Relaxed structures: Fm-3m SrSe(100) on F-43m ZnSe(110)

6 cells of SrSe(100) on 5 of ZnSe(110), with [01-3] along [1-11]; the film is strained by +1.0% and −4.8% in the plane and +0.8% along its normal. The learned potential PET-MAD placed the film on the substrate, for up to three pairs of terminations. DFT then relaxed up to 6 Å on each side of the interface, with the rest of the substrate held and the rest of the film rigid, and the same atoms of each slab alone.

The interface (86 Se, 36 Sr and 50 Zn atoms), relaxed in r2SCAN+rVV10:
172
Lattice="-7.9828 5.6447 0 -3.9914 -11.2894 0 0 0 50.4" pbc="T T F"
Se -7.986 -6.933 6.752
Se -3.995 -6.933 6.752
Se -7.986 -1.288 6.752
Se -3.995 -1.288 6.752
Se -7.986 4.356 6.752
Zn -5.992 -8.054 7.385
Zn -9.983 -2.409 7.385
Zn -5.992 -2.409 7.385
Zn -2 -2.409 7.385
Zn -5.992 3.236 7.385
Zn -7.982 -5.657 8.821
Zn -3.991 -5.657 8.821
Zn -7.982 -0.012 8.821
Zn -3.991 -0.012 8.821
Zn -7.982 5.633 8.821
Se -9.979 -4.237 8.922
Se -5.988 -4.237 8.922
Se -1.996 -4.237 8.922
Se -5.988 1.408 8.922
Se -1.996 1.408 8.922
Zn -5.986 -8.457 10.92
Se -7.982 -7.038 10.877
Se -3.991 -7.038 10.877
Zn -9.977 -2.812 10.92
Zn -5.986 -2.812 10.92
Zn -1.994 -2.812 10.92
Se -7.982 -1.393 10.877
Se -3.991 -1.393 10.877
Zn -5.986 2.833 10.92
Se -7.982 4.252 10.877
Zn -7.983 -5.645 12.89
Zn -3.991 -5.645 12.89
Se -9.979 -4.234 12.89
Se -5.987 -4.234 12.89
Se -1.996 -4.234 12.89
Zn -7.983 0 12.89
Zn -3.991 0 12.89
Zn 0 0 12.89
Se -5.987 1.411 12.89
Se -1.996 1.411 12.89
Zn -5.987 -8.467 14.886
Se -7.983 -7.056 14.886
Se -3.991 -7.056 14.886
Zn -9.979 -2.822 14.886
Zn -5.987 -2.822 14.886
Zn -1.996 -2.822 14.886
Se -7.983 -1.411 14.886
Se -3.991 -1.411 14.886
Zn -5.987 2.822 14.886
Se -7.983 4.234 14.886
Zn -7.983 -5.645 16.882
Zn -3.991 -5.645 16.882
Se -9.979 -4.234 16.882
Se -5.987 -4.234 16.882
Se -1.996 -4.234 16.882
Zn -7.983 0 16.882
Zn -3.991 0 16.882
Zn 0 0 16.882
Se -5.987 1.411 16.882
Se -1.996 1.411 16.882
Zn -5.987 -8.467 18.877
Se -7.983 -7.056 18.877
Se -3.991 -7.056 18.877
Zn -9.979 -2.822 18.877
Zn -5.987 -2.822 18.877
Zn -1.996 -2.822 18.877
Se -7.983 -1.411 18.877
Se -3.991 -1.411 18.877
Zn -5.987 2.822 18.877
Se -7.983 4.234 18.877
Zn -7.963 -5.622 20.832
Zn -3.978 -5.59 20.805
Se -2.018 1.368 20.836
Se -9.979 -4.239 20.869
Se -5.976 -4.188 20.878
Se -2.003 -4.175 20.905
Zn -8.004 0.029 20.883
Zn -0.008 -0.011 20.854
Se -5.978 1.393 20.855
Zn -4.001 -0.077 20.972
Se -3.999 -7.126 22.707
Zn -5.994 -8.52 22.815
Se -8.004 -7.129 22.78
Zn -9.897 -2.769 22.844
Se -8.038 4.199 22.85
Zn -5.939 -2.712 22.87
Se -7.957 -1.353 22.89
Zn -6.05 2.767 22.872
Zn -2.104 -2.858 23.016
Se -3.969 -1.276 23.128
Zn -7.969 -5.271 24.234
Zn -4.078 -5.333 24.236
Zn -3.933 -10.856 24.283
Se -6.002 -4.102 24.848
Se -2.07 -4.351 24.948
Se -9.917 -4.101 24.889
Se -6.124 1.521 24.9
Se -5.858 -9.627 24.958
Zn -7.981 -0.105 25.029
Zn -3.976 0.489 25.179
Se -7.722 -1.153 27.295
Sr -4.688 -2.322 27.818
Se -3.764 0.515 27.765
Sr -6.649 -7.865 27.894
Se -9.631 -6.833 27.91
Sr -2.711 -5.84 27.95
Sr -8.7 -4.015 27.902
Sr -6.733 1.7 27.946
Sr -0.637 -0.223 28.01
Se -3.668 -8.674 28.065
Se -5.706 -5.074 28.124
Se -1.674 -2.999 28.145
Sr -9.668 -6.833 31.048
Se -8.672 -3.994 31.05
Se -4.752 -2.147 31.006
Sr -3.693 -8.705 31.096
Se -6.716 -7.835 31.056
Se -2.655 -5.895 31.084
Sr -5.697 -4.998 31.118
Sr -1.711 -3.06 31.128
Sr -7.692 -1.19 31.124
Se -0.704 -0.237 31.095
Sr -3.709 0.645 31.065
Se -6.675 1.609 31.058
Se -3.699 -8.728 34.216
Sr -6.692 -7.787 34.216
Se -9.686 -6.846 34.216
Sr -2.701 -5.905 34.216
Se -5.694 -4.965 34.216
Sr -8.688 -4.024 34.216
Se -1.703 -3.083 34.216
Sr -4.697 -2.142 34.216
Se -7.69 -1.202 34.216
Sr -0.705 -0.261 34.216
Se -3.699 0.68 34.216
Sr -6.692 1.621 34.216
Sr -3.699 -8.728 37.366
Se -6.692 -7.787 37.366
Sr -9.686 -6.846 37.366
Se -2.701 -5.905 37.366
Sr -5.694 -4.965 37.366
Se -8.688 -4.024 37.366
Sr -1.703 -3.083 37.366
Se -4.697 -2.142 37.366
Sr -7.69 -1.202 37.366
Se -0.705 -0.261 37.366
Sr -3.699 0.68 37.366
Se -6.692 1.621 37.366
Se -3.696 -8.725 40.491
Sr -6.685 -7.786 40.517
Se -9.683 -6.843 40.491
Sr -2.694 -5.905 40.517
Se -5.692 -4.961 40.491
Sr -8.681 -4.023 40.517
Se -1.7 -3.08 40.491
Sr -4.689 -2.141 40.517
Se -7.687 -1.198 40.491
Sr -0.698 -0.26 40.517
Se -3.696 0.683 40.491
Sr -6.685 1.622 40.517
Sr -3.694 -8.726 43.573
Sr -9.681 -6.844 43.573
Sr -5.69 -4.963 43.573
Sr -1.698 -3.081 43.573
Sr -7.686 -1.199 43.573
Sr -3.694 0.682 43.573
Se -6.688 -7.785 43.66
Se -2.696 -5.903 43.66
Se -8.684 -4.021 43.66
Se -4.692 -2.14 43.66
Se -0.701 -0.258 43.66
Se -6.688 1.623 43.66

The strained slab of Fm-3m SrSe(100) alone (36 Se and 36 Sr atoms), relaxed in r2SCAN+rVV10:
72
Lattice="-7.9828 5.6447 0 -3.9914 -11.2894 0 0 0 28.8" pbc="T T F"
Se -3.706 -8.714 6.534
Se -9.692 -6.834 6.533
Se -5.702 -4.951 6.535
Se -1.711 -3.071 6.536
Se -7.699 -1.188 6.534
Se -3.707 0.693 6.533
Sr -6.701 -7.774 6.619
Sr -2.71 -5.893 6.62
Sr -8.694 -4.012 6.618
Sr -4.704 -2.129 6.62
Sr -0.713 -0.248 6.619
Sr -6.7 1.633 6.619
Sr -3.708 -8.717 9.669
Se -6.702 -7.773 9.699
Sr -9.694 -6.835 9.671
Se -2.711 -5.894 9.7
Sr -5.704 -4.952 9.673
Se -8.697 -4.012 9.699
Sr -1.712 -3.072 9.672
Se -4.707 -2.129 9.7
Sr -7.7 -1.189 9.671
Se -0.715 -0.248 9.698
Sr -3.705 0.691 9.671
Se -6.701 1.633 9.7
Se -3.71 -8.717 12.823
Sr -6.703 -7.776 12.823
Se -9.697 -6.835 12.823
Sr -2.712 -5.894 12.823
Se -5.705 -4.953 12.823
Sr -8.699 -4.013 12.823
Se -1.714 -3.072 12.823
Sr -4.708 -2.131 12.823
Se -7.701 -1.19 12.823
Sr -0.716 -0.25 12.823
Se -3.71 0.691 12.823
Sr -6.703 1.632 12.823
Sr -3.71 -8.717 15.973
Se -6.703 -7.776 15.973
Sr -9.697 -6.835 15.973
Se -2.712 -5.894 15.973
Sr -5.705 -4.953 15.973
Se -8.699 -4.013 15.973
Sr -1.714 -3.072 15.973
Se -4.708 -2.131 15.973
Sr -7.701 -1.19 15.973
Se -0.716 -0.25 15.973
Sr -3.71 0.691 15.973
Se -6.703 1.632 15.973
Se -3.707 -8.713 19.098
Sr -6.696 -7.775 19.124
Se -9.694 -6.832 19.098
Sr -2.705 -5.893 19.124
Se -5.703 -4.95 19.098
Sr -8.692 -4.012 19.124
Se -1.711 -3.069 19.098
Sr -4.701 -2.13 19.124
Se -7.698 -1.187 19.098
Sr -0.709 -0.249 19.124
Se -3.707 0.695 19.098
Sr -6.696 1.633 19.124
Sr -3.705 -8.715 22.18
Sr -9.692 -6.833 22.18
Sr -5.701 -4.951 22.18
Sr -1.71 -3.07 22.18
Sr -7.697 -1.188 22.18
Sr -3.705 0.693 22.18
Se -6.699 -7.773 22.267
Se -2.708 -5.892 22.267
Se -8.695 -4.01 22.267
Se -4.703 -2.129 22.267
Se -0.712 -0.247 22.267
Se -6.699 1.635 22.267
